Relaxed structures from a DFT study of the aqueous cleavage of the Si-O bond of Si(CH3)3-OSi(OH)3 (a cluster model of a silylated oxide or low-k film) by water (helped by NH3); 3 further explicit waters

They can include metastable forms and fragments. Learned potentials proposed many of the starting structures.

The reactants' complex (3 C, 23 H, 1 N, 8 O and 2 Si atoms, singlet), relaxed in B3LYP-D4 in a continuum of water:
37
pbc="F F F"
C 1.132 0.439 -3.319
Si -0.184 1.05 -2.144
C -0.794 2.74 -2.64
C -1.595 -0.173 -2.078
O 0.48 1.206 -0.627
Si 1.113 0.342 0.614
O 1.979 1.446 1.476
O -0.043 -0.373 1.469
O 2.212 -0.747 0.03
O 1.027 -2.913 -1.189
N -2.412 0.706 1.433
O -0.902 -2.762 0.736
O 2.611 0.643 4.022
O 0.405 -0.96 4
H 1.478 -0.568 -3.033
H 0.739 0.383 -4.348
H 2.005 1.112 -3.323
H 0.034 3.468 -2.671
H -1.257 2.709 -3.64
H -1.549 3.112 -1.927
H -2.411 0.184 -1.43
H -2.012 -0.332 -3.087
H -1.254 -1.148 -1.696
H 2.264 1.175 2.383
H -0.733 -3.369 1.471
H 1.838 -1.535 -0.435
H -2.39 1.599 0.931
H 0.631 -2.598 -2.017
H -1.405 0.26 1.453
H -3.064 0.078 0.952
H -2.753 0.87 2.386
H 0.272 -2.958 -0.547
H -0.576 -1.865 1.052
H 1.845 0.02 4.126
H 3.401 0.083 4.065
H -0.325 -0.584 4.515
H 0.195 -0.74 3.04

The products' complex (3 C, 23 H, 1 N, 8 O and 2 Si atoms, singlet), relaxed in B3LYP-D4 in a continuum of water:
37
pbc="F F F"
C -1.46 -1.172 1.579
Si 0.278 -0.73 2.102
C 0.281 0.88 3.052
C 1.044 -2.096 3.115
O -0.367 0.689 -3.877
Si -0.212 -0.255 -2.52
O 0.259 0.692 -1.319
O -1.638 -1.024 -2.208
O 0.861 -1.441 -2.909
O 1.247 -0.576 0.745
N 1.998 2.623 -1.535
O -1.592 2.266 -0.25
O 1.829 -2.776 -0.72
O -3.569 0.624 -1.165
H -1.47 -2.094 0.975
H -2.1 -1.335 2.462
H -1.91 -0.366 0.978
H 1.301 1.146 3.376
H -0.354 0.806 3.951
H -0.104 1.708 2.434
H 0.476 -2.252 4.048
H 2.084 -1.851 3.389
H 1.052 -3.047 2.558
H 0.865 -0.054 -0.031
H -2.373 -0.462 -1.858
H 1.225 -1.979 -2.162
H -0.701 0.26 -4.678
H -0.866 1.678 -0.614
H 2.89 2.282 -1.908
H 2.162 3.023 -0.604
H 1.644 3.362 -2.152
H -1.512 2.203 0.713
H 1.275 1.803 -1.471
H 1.693 -2.016 -0.096
H 2.788 -2.91 -0.754
H -2.943 1.301 -0.798
H -4.078 1.09 -1.845

An intermediate (3 C, 23 H, 1 N, 8 O and 2 Si atoms, singlet), relaxed in B3LYP-D4 in a continuum of water:
37
pbc="F F F"
C -2.048 0.741 0.025
Si -0.256 1.144 0.489
C 0.296 2.911 0.11
C 1.013 -0.107 1.134
O 0.274 0.5 -1.342
Si 1.447 0.831 -2.367
O 2.823 1.437 -1.66
O 1.97 -0.47 -3.223
O 0.897 1.937 -3.474
O -0.735 1.526 2.246
N -1.515 -0.838 3.271
O 1.938 -2.859 -1.884
O -0.586 -1.997 -1.286
O -1.638 -2.738 1.152
H -2.346 -0.239 0.432
H -2.222 0.719 -1.06
H -2.726 1.488 0.471
H 1.311 3.086 0.51
H -0.369 3.635 0.61
H 0.306 3.153 -0.963
H 1.159 -0.056 2.223
H 1.985 0.067 0.648
H 0.713 -1.135 0.876
H -1.186 -3.567 1.373
H 2.055 -1.329 -2.741
H 1.539 2.279 -4.113
H -1.233 0.132 2.905
H 2.456 -2.852 -1.065
H -0.842 -1.149 3.979
H -2.444 -0.793 3.703
H -1.534 -1.531 2.487
H 2.721 2.217 -1.095
H 1.006 -2.685 -1.603
H -0.301 -1.032 -1.343
H -1.216 -2.129 -2.01
H -1.254 -2.461 0.283
H -1.46 2.165 2.303
